Relaxed structures from a DFT study of a 6-layer stack of H-MoTe2 in AbA BcB CaC AbA BcB CaC stacking; sites lettered from the bottom, anions in capitals

They can include metastable forms, forms that only their symmetry keeps from distorting, and reference structures, such as a clean host or a free molecule. Many lattices were held, and may come from another functional.

A free-standing sheet (6 Mo and 12 Te atoms), relaxed in r2SCAN+rVV10:
18
Lattice="3.0624 -1.7681 0 3.0624 1.7681 0 0 0 52" pbc="T T F"
Te 0 0 6.303
Mo 2.042 0 8.1
Te 0 0 9.9
Te 2.042 0 13.467
Mo 4.083 0 15.264
Te 2.042 0 17.065
Te 4.083 0 20.624
Mo 0 0 22.421
Te 4.083 0 24.221
Te 0 0 27.779
Mo 2.042 0 29.576
Te 0 0 31.376
Te 2.042 0 34.936
Mo 4.083 0 36.733
Te 2.042 0 38.533
Te 4.083 0 42.102
Mo 0 0 43.901
Te 4.083 0 45.699

A free-standing sheet (6 Mo and 12 Te atoms), relaxed in rev-vdW-DF2:
18
Lattice="3.0509 -1.7614 0 3.0509 1.7614 0 0 0 52" pbc="T T F"
Te 0 0 6.49
Mo 2.034 0 8.305
Te 0 0 10.124
Te 2.034 0 13.564
Mo 4.068 0 15.38
Te 2.034 0 17.2
Te 4.068 0 20.643
Mo 0 0 22.458
Te 4.068 0 24.278
Te 0 0 27.722
Mo 2.034 0 29.538
Te 0 0 31.358
Te 2.034 0 34.801
Mo 4.068 0 36.617
Te 2.034 0 38.437
Te 4.068 0 41.878
Mo 0 0 43.695
Te 4.068 0 45.511

A free-standing sheet (6 Mo and 12 Te atoms), relaxed in optB86b-vdW:
18
Lattice="3.047 -1.7592 0 3.047 1.7592 0 0 0 52" pbc="T T F"
Te 0 0 6.469
Mo 2.031 0 8.284
Te 0 0 10.104
Te 2.031 0 13.551
Mo 4.063 0 15.367
Te 2.031 0 17.188
Te 4.063 0 20.638
Mo 0 0 22.454
Te 4.063 0 24.275
Te 0 0 27.726
Mo 2.031 0 29.542
Te 0 0 31.363
Te 2.031 0 34.813
Mo 4.063 0 36.629
Te 2.031 0 38.45
Te 4.063 0 41.898
Mo 0 0 43.716
Te 4.063 0 45.533

A free-standing sheet (6 Mo and 12 Te atoms), relaxed in LDA:
18
Lattice="3.0005 -1.7324 0 3.0005 1.7324 0 0 0 52" pbc="T T F"
Te 0 0 6.841
Mo 2 0 8.64
Te 0 0 10.445
Te 2 0 13.775
Mo 4.001 0 15.575
Te 2 0 17.381
Te 4.001 0 20.723
Mo 0 0 22.523
Te 4.001 0 24.329
Te 0 0 27.673
Mo 2 0 29.473
Te 0 0 31.279
Te 2 0 34.62
Mo 4.001 0 36.421
Te 2 0 38.227
Te 4.001 0 41.557
Mo 0 0 43.359
Te 4.001 0 45.16
